Relaxed point defects in MgSnAsP (I212121)

Each is one defect in a periodic cell, named by the atoms that it adds and removes. Nearby atoms may have rearranged, and its site needn't be the most stable one. Unless it was free, the lattice is the bulk crystal's, which may come from another functional.

One interstitial H atom (As12HMg12P12Sn12, charge +1), loosely relaxed in r2SCAN+rVV10:
49
Lattice="-2.967 -9.016 -5.8371 2.967 -9.016 5.8371 -11.8681 0 0" pbc="T T T"
Mg -8.827 -7.518 -4.471
Mg -2.923 -7.533 -4.484
Sn -11.813 -10.51 -4.412
Sn -5.933 -10.506 -4.363
As -13.351 -12.001 -2.935
As -10.318 -8.99 -2.923
As -4.382 -9.006 -2.921
As -7.406 -5.985 -2.932
As -1.499 -6.004 -2.928
As -7.47 -11.995 -2.849
Sn -11.896 -13.615 -1.535
Sn -11.827 -7.478 -1.452
Sn -5.885 -7.481 -1.455
Sn -5.893 -13.518 -1.448
Mg -2.953 -10.523 -1.381
Mg -8.846 -4.493 -1.369
Mg -2.92 -4.476 -1.371
Mg -8.883 -10.401 -1.322
P -1.511 -8.899 -0.065
P -7.342 -15.025 -0.03
P -1.448 -14.986 0.012
P -10.292 -12.23 -0.042
P -4.421 -12.062 -0.009
P -7.35 -8.932 0.008
P -10.343 -6.035 -0.007
P -4.425 -6.006 -0.021
P -7.368 -2.937 -0.02
P -1.475 -2.947 0.031
P -10.346 -0.058 -0.008
P -4.404 -0.046 -0.009
H -11.246 -12.091 0.975
Sn -2.928 -13.499 1.421
Mg -5.889 -10.509 1.355
Sn -8.833 -7.477 1.414
Sn -2.962 -7.456 1.424
Mg -5.883 -4.454 1.355
Mg 0.033 -4.495 1.358
Sn -8.75 -13.632 1.492
Mg -0.132 -10.2 1.511
As -7.332 -12.004 2.923
As -1.391 -11.996 2.894
As -10.321 -8.953 2.945
As -4.446 -9.002 2.891
As -7.298 -6.003 2.888
As -1.409 -5.997 2.907
Sn -8.878 -10.537 4.421
Sn -2.927 -10.491 4.382
Mg -5.9 -7.536 4.461
Mg 0.024 -7.493 4.478

One interstitial H atom (As12HMg12P12Sn12, atomic moments summing to 0.5 μB), loosely relaxed in r2SCAN+rVV10:
49
Lattice="-2.967 -9.016 -5.8371 2.967 -9.016 5.8371 -11.8681 0 0" pbc="T T T"
Mg -2.931 -7.54 -4.48
Sn -11.81 -10.498 -4.419
Mg -8.817 -7.546 -4.433
Sn -5.989 -10.575 -4.347
As -1.518 -11.981 -2.981
As -10.315 -9.012 -2.884
As -4.433 -8.998 -2.933
As -13.351 -5.997 -2.934
As -7.409 -5.967 -2.923
As -7.572 -12.009 -2.716
Sn -11.931 -13.553 -1.519
Sn -5.92 -13.534 -1.425
Mg -2.948 -10.477 -1.418
Sn -11.832 -7.472 -1.45
Sn -5.876 -7.447 -1.447
Mg -8.835 -4.476 -1.361
Mg -2.902 -4.447 -1.387
Mg -8.925 -10.391 -1.208
P -4.382 -12.069 -0.061
P -7.325 -15.071 -0.005
P -1.458 -14.997 -0.002
P -10.347 -12.214 0.019
P -7.356 -8.878 0.027
P -1.484 -8.913 -0.048
P -10.355 -6.01 -0.015
P -4.405 -5.974 -0.007
P -7.352 -2.923 -0.013
P -1.462 -2.903 -0.011
P -10.334 -0.04 -0.025
P -4.413 -0.039 -0.007
H -11.258 -12.352 1.122
Mg -5.844 -10.491 1.275
Mg -0.012 -4.475 1.32
Sn -2.924 -13.5 1.414
Mg -0.011 -10.326 1.376
Sn -2.944 -7.453 1.422
Sn -8.863 -7.443 1.442
Mg -5.883 -4.439 1.391
Sn -8.713 -13.624 1.483
As -7.226 -12.008 2.846
As -1.389 -11.974 2.869
As -10.329 -8.989 2.917
As -4.457 -8.987 2.869
As -7.335 -5.96 2.909
As -1.411 -5.98 2.91
Sn -8.818 -10.562 4.366
Sn -2.929 -10.472 4.368
Mg -5.906 -7.511 4.443
Mg 0.024 -7.522 4.46

One interstitial H atom (As32HMg32P32Sn32, charge -1), relaxed in r2SCAN+rVV10:
129
Lattice="-11.8681 0 11.6742 11.8681 0 11.6742 0 12.0213 11.6742" pbc="T T T"
As -1.435 0.018 2.948
Sn -2.96 1.505 4.417
Sn 2.985 1.48 4.4
Mg 0.006 4.503 4.488
P 1.485 0.008 5.809
P -4.452 0.05 5.851
P -1.474 2.945 5.853
Sn -5.932 1.504 7.297
Sn 0.025 1.476 7.272
As 1.551 2.978 8.737
As -1.501 5.968 8.694
As -1.517 0.006 8.77
As -4.419 3.016 8.777
Sn 0.018 4.503 10.218
Sn 5.935 4.495 10.241
Mg -8.897 1.495 10.313
Mg -2.962 1.513 10.326
Mg 2.988 1.479 10.294
Mg 8.899 1.501 10.313
Sn -5.968 4.495 10.265
Mg 2.972 7.517 10.316
Mg -2.758 7.301 10.536
P -7.434 3.023 11.699
P 4.457 3.034 11.681
P -1.455 3.053 11.662
P 1.523 5.935 11.657
P -4.559 5.966 11.703
P -1.497 9.186 11.691
H -1.593 6.188 11.786
Mg -0.268 7.285 12.846
Mg -0.006 1.504 13.045
Sn -2.819 4.686 13.024
Mg -5.9 1.526 13.084
Mg 5.928 1.507 13.06
Sn -8.895 4.5 13.137
Sn 2.978 4.504 13.113
Sn 8.901 4.506 13.13
Sn 2.925 10.473 13.146
As -4.383 3.062 14.522
As 1.347 8.874 14.469
As -1.436 0.001 14.611
As 4.489 -0.001 14.612
As -10.416 2.994 14.616
As 1.45 3.001 14.601
As 7.379 3.004 14.615
As -7.372 6.002 14.623
As 4.486 6.011 14.604
As -4.473 9.016 14.603
As -1.416 6.012 14.782
Sn 2.939 7.534 16.045
Sn -2.986 1.518 16.056
Sn 2.966 1.5 16.086
Mg -5.877 4.462 16.108
Sn -8.896 7.506 16.086
Sn -2.972 7.534 16.135
Sn 8.901 7.511 16.085
Mg 0.031 10.454 16.084
Mg 0.04 4.472 16.221
Mg 5.928 4.519 16.157
Mg -5.927 10.512 16.154
Mg 5.935 10.516 16.151
P -4.432 0.027 17.524
P 1.487 0.044 17.529
P -7.387 2.941 17.499
P -1.482 2.932 17.53
P 4.453 2.956 17.524
P -10.377 6.061 17.524
P -4.473 6.061 17.531
P 1.507 6.072 17.538
P 7.409 6.065 17.523
P -7.416 8.966 17.526
P -1.468 8.992 17.546
P 4.458 8.957 17.514
Mg -8.885 4.483 18.859
Mg -2.963 4.507 18.867
Mg 2.976 4.513 18.888
Mg 8.888 4.492 18.86
Mg -2.964 10.53 18.896
Mg 2.981 10.51 18.871
Mg 8.874 10.472 18.931
Sn -5.922 1.478 18.954
Sn -0.006 1.491 18.97
Sn -5.948 7.505 18.978
Sn 0.008 7.515 18.973
Sn 5.963 7.534 18.999
As -4.408 3.007 20.427
As 1.526 3.004 20.437
As -7.469 5.991 20.441
As -1.521 6 20.438
As 4.411 6.004 20.437
As -4.415 9.021 20.44
As 1.535 9.023 20.446
As -7.451 12.009 20.441
As 4.446 11.977 20.438
As -10.356 9.024 20.451
As 7.557 8.901 20.552
Sn 0.008 4.505 21.92
Sn -5.93 10.519 21.934
Sn 0.003 10.519 21.917
Sn 5.987 10.474 21.908
Sn -11.86 10.559 21.925
Mg -2.965 7.513 21.984
Mg 2.977 7.509 21.993
P -1.483 3.052 23.36
P -4.448 5.958 23.354
P 1.491 5.959 23.365
P -7.419 9.066 23.361
P -1.479 9.06 23.356
P 4.445 9.076 23.359
P -10.362 11.982 23.365
P -4.444 11.976 23.368
P 1.485 11.979 23.356
P 7.396 11.995 23.361
Mg 0.009 1.502 24.723
Mg -5.939 7.507 24.718
Mg 0.005 7.513 24.724
Mg 5.9 7.535 24.746
Sn -2.956 10.519 24.806
Sn 2.964 10.525 24.8
Sn 8.89 10.576 24.814
As -1.439 6.011 26.281
As -4.487 9.006 26.271
As 1.448 9.012 26.284
As -7.384 11.998 26.256
Mg -0.001 10.517 27.834
P -1.488 8.972 29.196
Sn -0.001 7.517 30.63
Mg 2.966 10.511 30.565
As -1.528 12.016 32.108

One interstitial F atom (As12FMg12P12Sn12, charge +1), loosely relaxed in r2SCAN+rVV10:
49
Lattice="-2.967 -9.016 -5.8371 2.967 -9.016 5.8371 -11.8681 0 0" pbc="T T T"
P -13.3 -8.978 -5.761
Mg -8.983 -7.488 -4.52
Mg -2.901 -7.405 -4.453
Sn -5.966 -10.475 -4.376
Sn -11.837 -10.452 -4.343
As -1.603 -11.937 -2.966
As -4.367 -8.971 -2.992
As -7.436 -12.016 -2.883
As -7.474 -6.089 -2.949
As -13.319 -5.933 -2.881
As -10.267 -9.047 -2.847
Sn -12.022 -13.689 -1.827
Sn -5.901 -7.542 -1.48
Sn -5.926 -13.513 -1.414
Mg -3.051 -10.488 -1.365
Sn -11.827 -7.513 -1.444
F -10.347 -12.52 -1.27
Mg -9.205 -10.85 -1.273
Mg -2.941 -4.484 -1.347
Mg -8.745 -4.65 -1.193
P -7.394 -9.125 -0.226
P -1.438 -15.003 -0.097
P -1.623 -8.845 -0.074
P -4.457 -12.059 0.022
P -4.485 -6.011 -0.034
P -1.497 -2.922 0.026
P -7.526 -14.783 0.08
P -10.372 -6.129 0.076
P -7.414 -2.93 0.107
P -10.131 -11.18 1.089
Sn -8.763 -7.671 1.252
Sn -3.025 -13.592 1.397
Mg -5.943 -10.473 1.376
Mg -0.556 -10.454 1.423
Sn -3.039 -7.428 1.446
Mg -5.887 -4.475 1.385
Mg -0.042 -4.516 1.353
Sn -8.77 -13.274 1.76
As -10.135 -9.428 2.674
As -7.357 -6.134 2.775
As -4.54 -8.94 2.945
As -1.431 -6.03 2.937
As -1.586 -12.118 2.991
As -7.05 -12.016 3.184
Sn -3.067 -10.52 4.411
Mg 0.013 -7.647 4.368
Mg -5.929 -7.408 4.536
Sn -8.699 -10.603 4.567
P -1.509 -9.061 5.787

One interstitial F atom (As12FMg12P12Sn12, atomic moments summing to 0.5 μB), loosely relaxed in r2SCAN+rVV10:
49
Lattice="-2.967 -9.016 -5.8371 2.967 -9.016 5.8371 -11.8681 0 0" pbc="T T T"
P -13.3 -8.985 -5.766
Mg -8.915 -7.557 -4.485
Sn -5.972 -10.51 -4.364
Mg -2.893 -7.416 -4.439
Sn -11.846 -10.462 -4.348
As -1.634 -11.957 -2.999
As -4.39 -8.969 -2.987
As -7.471 -6.07 -2.926
As -13.283 -5.937 -2.914
As -7.449 -12.01 -2.824
As -10.271 -9.077 -2.834
Sn -12.049 -13.682 -1.815
Sn -11.824 -7.505 -1.459
Sn -5.912 -13.573 -1.429
Mg -3.065 -10.5 -1.377
Sn -5.914 -7.538 -1.447
Mg -2.917 -4.497 -1.391
F -10.448 -12.423 -1.291
Mg -9.229 -10.83 -1.192
Mg -8.767 -4.603 -1.21
P -7.433 -9.1 -0.177
P -1.444 -14.976 -0.05
P -1.612 -8.867 -0.095
P -7.406 -14.951 0.046
P -4.472 -12.08 0.009
P -4.469 -5.998 -0.032
P -1.508 -2.928 0.009
P -4.451 -0.065 -0.042
P -10.363 -6.114 0.057
P -7.401 -2.931 0.109
P -10.036 -11.099 1.206
Sn -8.796 -7.632 1.316
Mg -0.051 -4.53 1.306
Sn -3.022 -13.566 1.419
Mg -5.997 -10.531 1.37
Mg -0.481 -10.453 1.393
Sn -3.026 -7.448 1.427
Mg -5.865 -4.454 1.404
Sn -8.79 -13.318 1.559
As -10.225 -9.22 2.816
As -7.342 -6.095 2.797
As -4.535 -8.984 2.892
As -1.412 -6.048 2.909
As -1.564 -12.089 2.984
As -7.142 -12.06 3.138
Sn -3.054 -10.516 4.41
Mg 0.048 -7.616 4.402
Sn -8.736 -10.573 4.526
Mg -5.904 -7.459 4.506

One interstitial F atom (As32FMg32P32Sn32, charge -1), loosely relaxed in r2SCAN+rVV10:
129
Lattice="-11.8681 0 11.6742 11.8681 0 11.6742 0 12.0213 11.6742" pbc="T T T"
As -1.439 0.025 2.938
Sn -2.962 1.505 4.406
Sn 2.969 1.474 4.397
Mg 0 4.506 4.482
P -4.456 0.05 5.836
P 1.472 0.006 5.808
P -1.477 2.94 5.841
Sn 0.016 1.478 7.273
Sn 5.933 1.476 7.284
As -1.516 5.968 8.636
As -4.419 3.013 8.766
As 1.519 2.983 8.754
Sn -0.015 4.534 10.222
Sn 5.932 4.498 10.228
Mg -8.891 1.508 10.291
Mg -2.959 1.51 10.315
Mg 2.976 1.481 10.286
Mg 8.894 1.505 10.3
Sn -5.956 4.499 10.26
Mg 2.979 7.523 10.288
Mg -2.737 7.317 10.516
P 1.555 5.937 11.637
P -7.435 3.03 11.685
P 4.459 3.03 11.663
P -1.486 3.062 11.672
P -4.529 5.937 11.711
F -1.499 6.308 11.68
P -1.485 9.243 11.677
Mg -0.241 7.311 12.823
Mg -0.011 1.514 13.024
Mg 5.921 1.511 13.05
Mg -5.945 1.484 13.054
Sn -8.899 4.499 13.129
Sn -2.95 4.543 13.123
Sn 2.984 4.501 13.094
Sn 2.911 10.472 13.126
As 1.34 8.878 14.467
As -1.439 0.007 14.591
As 4.488 -0.001 14.6
As -10.422 2.996 14.61
As -4.482 2.977 14.59
As 1.451 3.003 14.583
As 7.376 3.004 14.604
As -7.369 6.006 14.603
As 4.484 6.01 14.59
As -4.471 9.022 14.583
As -1.456 5.98 14.717
Sn 2.936 7.529 16.034
Sn -2.983 1.481 16.08
Sn 2.965 1.503 16.071
Mg -5.922 4.479 16.14
Mg 5.921 4.518 16.142
Sn -8.893 7.507 16.07
Sn -2.969 7.523 16.1
Sn 8.896 7.511 16.068
Mg -5.928 10.509 16.14
Mg 0.019 10.459 16.077
Mg 5.925 10.506 16.146
Mg 0.024 4.482 16.184
P -4.448 0.009 17.535
P 1.482 0.05 17.512
P -7.416 2.932 17.511
P -1.488 2.94 17.509
P 4.452 2.956 17.513
P -10.375 6.066 17.507
P -4.47 6.066 17.516
P 1.495 6.067 17.52
P 7.398 6.068 17.504
P 4.451 8.95 17.51
P -7.418 8.968 17.513
P -1.473 8.977 17.525
Mg 8.874 4.483 18.829
Sn -0.005 1.506 18.949
Mg -8.914 4.48 18.869
Mg -2.97 4.507 18.855
Mg 2.978 4.519 18.872
Mg -2.966 10.523 18.872
Mg 2.972 10.506 18.861
Mg 8.874 10.462 18.932
Sn 5.935 1.502 18.96
Sn -5.945 7.508 18.961
Sn 0.005 7.512 18.961
Sn 5.96 7.53 18.993
As -1.53 0.015 20.407
As -4.413 3.009 20.414
As 1.526 3.014 20.42
As -7.465 5.992 20.42
As -1.526 5.998 20.427
As 4.413 6.001 20.434
As -10.369 9.03 20.44
As -4.415 9.022 20.426
As 1.531 9.017 20.438
As -7.458 12.008 20.423
As -1.526 12.015 20.431
As 4.433 11.971 20.434
As 7.551 8.896 20.554
Sn 0.005 4.505 21.909
Sn -5.934 10.52 21.915
Sn -0.001 10.516 21.907
Sn 5.982 10.476 21.902
Mg -2.97 7.512 21.974
Mg 2.976 7.506 21.987
P -1.487 3.053 23.347
P -4.452 5.957 23.343
P -7.423 9.069 23.345
P -1.487 9.062 23.348
P -10.353 12.005 23.348
P 1.48 11.974 23.349
P 7.384 12.007 23.348
P 1.487 5.957 23.357
P 4.445 9.073 23.352
P -4.446 11.973 23.351
Mg 0.006 1.506 24.712
Mg -5.947 7.506 24.701
Mg 0 7.514 24.712
Mg 5.917 7.527 24.724
Sn -2.971 4.506 24.794
Sn -2.966 10.517 24.798
Sn 2.963 10.522 24.792
Sn 8.887 10.596 24.797
As -1.441 6.01 26.269
As -4.498 9.004 26.258
As 1.445 9.01 26.273
As -7.405 11.98 26.257
Mg -0.005 10.522 27.816
P -1.494 8.977 29.175
Mg 2.956 10.509 30.548
Sn -0.004 7.521 30.606
Sn 0.01 10.596 33.578

One interstitial C atom (As12CMg12P12Sn12, charge +2), loosely relaxed in r2SCAN+rVV10:
49
Lattice="-2.967 -9.016 -5.8371 2.967 -9.016 5.8371 -11.8681 0 0" pbc="T T T"
Mg -8.989 -7.483 -4.531
Mg -3.015 -7.512 -4.51
Sn -11.892 -10.558 -4.432
Sn -6.153 -10.235 -4.144
As -1.559 -12.053 -2.958
As -10.375 -9.049 -2.999
As -7.467 -6.074 -2.987
As -1.525 -6.043 -2.962
As -7.62 -11.903 -2.844
As -4.407 -8.913 -2.819
Sn -11.869 -13.533 -1.474
Sn -11.881 -7.576 -1.517
Sn -6.019 -13.331 -1.382
Mg -3.003 -10.552 -1.374
Sn -6.021 -7.505 -1.384
Mg -8.803 -4.55 -1.43
Mg -9.033 -10.434 -1.275
Mg -2.833 -4.739 -1.182
P -10.141 -6.313 -0.192
P -1.503 -14.964 -0.052
P -7.451 -14.942 -0.068
P -10.453 -12.073 0.006
P -7.354 -9.092 0.047
P -1.482 -9.005 -0.025
P -4.563 -6.081 0.04
P -7.426 -2.986 -0.008
P -10.467 -0.112 0
P -4.412 -12.061 0.091
P -1.608 -2.802 0.43
C -1.619 -4.469 0.775
Mg 0.531 -4.714 1.154
Sn -3.06 -7.604 1.324
Sn -8.94 -13.532 1.396
Mg -0.097 -10.606 1.392
Mg -5.964 -4.49 1.41
Sn -2.916 -13.57 1.499
Mg -5.879 -10.538 1.485
Sn -8.817 -7.65 1.465
As -1.768 -5.498 2.391
As -7.418 -12.105 2.945
As 1.391 -9.087 2.885
As -7.388 -6.044 2.916
As -4.418 -9.014 3.012
As -1.347 -12.146 3.062
Sn -8.93 -10.585 4.365
Sn -2.919 -10.593 4.424
Mg -5.983 -7.539 4.489
Mg 0.097 -7.538 4.465
P -1.522 -8.976 5.775

One interstitial C atom (As12CMg12P12Sn12, charge +4), relaxed in r2SCAN+rVV10:
49
Lattice="-2.967 -9.016 -5.8371 2.967 -9.016 5.8371 -11.8681 0 0" pbc="T T T"
Mg -8.946 -7.544 -4.486
Mg -2.863 -7.44 -4.484
Sn -5.561 -10.481 -4.335
Sn -11.95 -10.406 -4.193
As -7.555 -11.756 -3.149
As -7.452 -6.062 -2.992
As -1.497 -12.068 -2.86
As -4.24 -8.906 -2.859
As -1.53 -5.908 -2.888
As -10.394 -8.884 -2.849
Sn -5.933 -7.518 -1.483
Sn -5.952 -13.731 -1.402
Sn -11.799 -13.487 -1.368
Sn -11.929 -7.402 -1.387
Mg -8.893 -4.691 -1.352
Mg -3.039 -4.387 -1.423
Mg -2.921 -10.537 -1.341
Mg -9.008 -10.396 -1.311
P -4.529 -12.097 -0.139
P -4.4 -6.062 -0.123
P -7.489 -15.024 0.018
P -1.435 -14.96 0.026
P -10.286 -12.064 0.047
P -7.399 -8.958 -0.034
P -1.433 -8.985 -0.016
P -1.426 -3.008 -0.045
P -10.339 -0.072 0.032
P -10.37 -6.079 0.09
P -7.097 -2.728 0.242
P -4.814 -0.775 0.319
C -5.577 -2.197 1.052
Sn -3.044 -13.551 1.333
Mg -5.994 -10.589 1.26
Mg 0.049 -10.513 1.328
Sn -2.99 -7.566 1.298
Mg -5.885 -4.802 1.362
Mg 0.037 -4.49 1.375
Sn -8.829 -13.49 1.54
Sn -8.884 -7.566 1.457
As -4.666 -8.918 2.729
As -1.523 -12.012 2.761
As -1.54 -6.029 2.795
As 1.489 -9.109 2.948
As -7.236 -12.026 3.011
As -7.413 -6.03 2.967
Sn -3.143 -10.492 4.005
Mg 0.293 -7.212 4.157
Sn -8.817 -10.545 4.431
Mg -5.971 -7.535 4.485

One interstitial C atom (As12CMg12P12Sn12), loosely relaxed in r2SCAN+rVV10:
49
Lattice="-2.967 -9.016 -5.8371 2.967 -9.016 5.8371 -11.8681 0 0" pbc="T T T"
P -13.295 -9.077 -5.784
Mg -8.929 -7.507 -4.47
Mg -2.92 -7.522 -4.452
Sn -11.83 -10.586 -4.375
Sn -5.947 -10.506 -4.357
As -1.708 -12.082 -3.119
As -13.334 -5.963 -2.96
As -10.28 -9.081 -2.893
As -4.372 -9.022 -2.894
As -7.458 -6.033 -2.895
As -7.472 -11.979 -2.827
Sn -12.277 -13.807 -1.635
Sn -5.909 -13.532 -1.454
Sn -11.849 -7.548 -1.492
Mg -2.916 -10.561 -1.369
Sn -5.874 -7.482 -1.435
Mg -2.985 -4.506 -1.427
Mg -8.864 -4.563 -1.295
Mg -8.828 -10.465 -1.132
P -11.109 -11.806 -0.687
P -1.566 -2.918 -0.062
P -7.412 -14.935 0.004
P -4.435 -12.077 -0.005
P -1.458 -8.976 -0.001
P -10.381 -6.122 -0.015
P -4.431 -6.007 0.02
P -7.372 -3.003 0.008
P -4.501 -0.087 0.029
P -1.631 -15.156 0.062
P -7.292 -8.927 0.052
C -9.823 -11.817 0.379
Mg -0.115 -4.563 1.178
Sn -2.998 -13.544 1.444
Mg -5.877 -10.529 1.422
Mg 0.144 -10.413 1.401
Sn -8.859 -7.535 1.424
Sn -2.96 -7.517 1.418
Mg -5.91 -4.489 1.436
Sn -8.804 -13.399 1.468
As -1.409 -12.01 2.826
As -7.42 -6.015 2.937
As -1.427 -6.017 2.887
As -7.268 -12.022 3.03
As -10.339 -8.983 2.99
As -4.456 -8.997 2.954
Sn -2.941 -10.563 4.386
Sn -8.841 -10.525 4.448
Mg -0.11 -7.601 4.461
Mg -5.935 -7.495 4.505

One interstitial C atom (As12CMg12P12Sn12, charge -2), loosely relaxed in r2SCAN+rVV10:
49
Lattice="-2.967 -9.016 -5.8371 2.967 -9.016 5.8371 -11.8681 0 0" pbc="T T T"
Sn -5.882 -10.811 -4.559
Mg -8.911 -7.451 -4.608
Sn -11.8 -10.395 -4.468
Mg -2.927 -7.559 -4.542
As -4.486 -9.098 -3.093
As -7.503 -5.955 -3.062
As -13.319 -11.914 -2.995
As -10.262 -8.939 -2.961
As -1.522 -6.02 -2.982
As -7.504 -12.038 -2.869
Sn -6.116 -7.664 -1.657
Sn -11.89 -13.486 -1.463
Mg -3.023 -10.492 -1.461
Sn -11.841 -7.477 -1.493
Mg -3.148 -4.666 -1.498
Mg -8.867 -4.412 -1.47
Mg -8.983 -10.56 -1.378
Sn -5.916 -13.31 -1.253
P -4.767 -6.142 -0.261
P -1.503 -8.947 -0.127
P -10.202 -6.111 -0.123
P -7.378 -2.883 -0.067
P -1.476 -14.952 0.004
P -7.465 -14.85 0.028
P -10.47 -12.028 0.029
P -7.433 -9.086 -0.034
P -4.43 -0.083 0.037
P -4.431 -11.842 0.18
P -1.838 -4.122 0.562
Sn -3.034 -7.339 1.086
Mg -5.914 -4.488 1.307
Sn -2.922 -13.448 1.428
Mg -0.014 -10.372 1.354
Sn -8.858 -7.585 1.412
Mg 0.369 -4.693 1.431
Sn -8.908 -13.412 1.49
C -1.921 -5.579 1.55
Mg -5.923 -10.352 1.569
As -1.404 -11.919 2.906
As -10.372 -9.001 2.935
As -4.365 -8.737 2.898
As -7.401 -5.957 2.853
As -7.472 -11.887 3.006
As -1.14 -5.616 3.329
Sn -2.953 -10.396 4.345
Mg 0.011 -7.587 4.497
Mg -5.941 -7.381 4.462
Sn -9.191 -10.686 4.701
P -7.377 -9.049 5.72

One interstitial C atom (As12CMg12P12Sn12, charge -1, atomic moments summing to 0.4 μB), loosely relaxed in r2SCAN+rVV10:
49
Lattice="-2.967 -9.016 -5.8371 2.967 -9.016 5.8371 -11.8681 0 0" pbc="T T T"
P -13.29 -9.058 -5.769
Mg -8.944 -7.476 -4.479
Sn -11.823 -10.574 -4.352
Mg -2.923 -7.51 -4.43
Sn -5.934 -10.503 -4.349
As -1.718 -12.092 -3.158
As -10.263 -9.052 -2.898
As -4.349 -9.039 -2.865
As -13.324 -5.952 -2.95
As -7.441 -6.029 -2.902
As -7.47 -11.986 -2.847
Sn -12.249 -13.799 -1.669
Sn -11.858 -7.559 -1.487
Sn -5.917 -13.524 -1.442
Sn -5.882 -7.502 -1.428
Mg -2.993 -4.517 -1.42
Mg -2.834 -10.584 -1.339
Mg -8.865 -4.557 -1.308
Mg -8.894 -10.554 -1.138
P -11.167 -11.797 -0.768
P -1.568 -2.907 -0.075
P -1.612 -15.15 0.049
P -7.433 -14.897 0.023
P -4.421 -12.07 0
P -7.325 -8.976 0.008
P -10.372 -6.129 -0.026
P -4.438 -6.023 0.029
P -7.378 -2.998 0.013
P -4.501 -0.076 0.044
P -1.402 -9.005 0.06
C -9.917 -11.748 0.427
Mg -0.122 -4.574 1.153
Sn -2.97 -13.541 1.44
Sn -8.874 -13.303 1.441
Mg -5.881 -10.52 1.42
Mg 0.272 -10.539 1.392
Sn -8.869 -7.576 1.409
Sn -2.94 -7.526 1.415
Mg -5.924 -4.5 1.438
As -1.404 -12.005 2.846
As -7.419 -6.06 2.905
As -1.433 -6.002 2.893
As -7.281 -12.008 3.03
As -4.452 -8.989 2.962
As 1.502 -8.971 3.006
Sn -2.936 -10.561 4.395
Sn -8.837 -10.492 4.449
Mg -0.114 -7.581 4.473
Mg -5.924 -7.48 4.517

One interstitial C atom (As12CMg12P12Sn12, charge +1, atomic moments summing to 0.5 μB), loosely relaxed in r2SCAN+rVV10:
49
Lattice="-2.967 -9.016 -5.8371 2.967 -9.016 5.8371 -11.8681 0 0" pbc="T T T"
Mg -2.917 -7.499 -4.48
Sn -11.863 -10.568 -4.414
Sn -5.931 -10.521 -4.364
Mg -8.914 -7.6 -4.418
As -1.744 -12.015 -3.127
As -13.31 -5.965 -2.977
As -4.39 -8.986 -2.927
As -7.479 -6.045 -2.903
As -7.432 -12.034 -2.849
As -10.323 -9.176 -2.819
Sn -12.291 -13.725 -1.722
Sn -5.873 -13.569 -1.453
Sn -11.848 -7.537 -1.475
Mg -2.987 -10.52 -1.378
Sn -5.89 -7.479 -1.44
Mg -2.968 -4.511 -1.432
Mg -8.838 -4.557 -1.283
Mg -8.724 -10.542 -1.159
P -11.065 -11.742 -0.533
P -1.553 -2.938 -0.059
P -7.35 -15.02 -0.001
P -1.57 -15.046 0.044
P -4.455 -12.07 -0.011
P -1.542 -8.913 -0.041
P -10.376 -6.106 -0.015
P -4.45 -5.991 0.001
P -7.375 -2.974 0.015
P -4.468 -0.086 0.029
P -10.356 -0.049 0.018
P -7.311 -8.918 0.067
C -9.7 -12.054 0.321
Mg -0.117 -4.577 1.191
Sn -3.034 -13.531 1.443
Mg -5.876 -10.513 1.414
Sn -8.88 -7.524 1.433
Sn -3 -7.477 1.432
Mg -5.917 -4.474 1.411
Sn -8.648 -13.51 1.517
Mg -0.1 -10.299 1.477
As -1.452 -12.032 2.856
As -4.474 -8.983 2.949
As -7.422 -5.98 2.931
As -1.401 -6.046 2.892
As -7.232 -12.004 3.045
As -10.352 -9.007 2.963
Sn -8.86 -10.542 4.433
Sn -2.954 -10.531 4.392
Mg -0.047 -7.584 4.488
Mg -5.953 -7.487 4.492

One interstitial C atom (As12CMg12P12Sn12, charge +3, atomic moments summing to 0.5 μB), loosely relaxed in r2SCAN+rVV10:
49
Lattice="-2.967 -9.016 -5.8371 2.967 -9.016 5.8371 -11.8681 0 0" pbc="T T T"
Mg -8.934 -7.574 -4.485
Mg -2.875 -7.417 -4.477
Sn -5.579 -10.472 -4.382
Sn -11.959 -10.413 -4.249
As -7.532 -11.663 -3.031
As -7.477 -6.046 -2.98
As -1.518 -12.053 -2.876
As -10.408 -8.911 -2.861
As -4.256 -8.906 -2.879
As -1.507 -5.91 -2.886
Sn -6.074 -13.634 -1.536
Sn -5.936 -7.51 -1.492
Sn -11.795 -13.46 -1.395
Sn -11.901 -7.411 -1.391
Mg -3.032 -4.396 -1.433
Mg -2.939 -10.532 -1.35
Mg -9.04 -10.359 -1.256
Mg -8.79 -4.613 -1.256
P -4.568 -12.095 -0.184
P -4.379 -6.076 -0.121
P -7.444 -15.032 0.005
P -1.431 -14.942 0.005
P -1.428 -8.993 -0.024
P -7.387 -8.94 -0.009
P -1.414 -3.027 -0.042
P -10.38 -0.043 0.019
P -10.289 -12.072 0.068
P -10.345 -6.061 0.078
P -7.168 -2.753 0.237
P -4.883 -0.834 0.399
C -5.573 -2.37 1.041
Sn -3.089 -13.55 1.289
Mg -5.98 -10.591 1.271
Mg 0.035 -10.525 1.342
Sn -2.974 -7.58 1.315
Mg -5.833 -4.726 1.315
Mg 0.02 -4.536 1.398
Sn -8.796 -13.521 1.523
Sn -8.861 -7.529 1.471
As -1.546 -12.045 2.745
As -4.642 -8.941 2.757
As -1.549 -6.059 2.844
As -10.363 -9.105 2.937
As -7.363 -5.979 2.947
As -7.215 -12.046 3.017
Sn -3.109 -10.513 4.042
Mg 0.289 -7.24 4.177
Sn -8.809 -10.561 4.418
Mg -5.965 -7.521 4.488
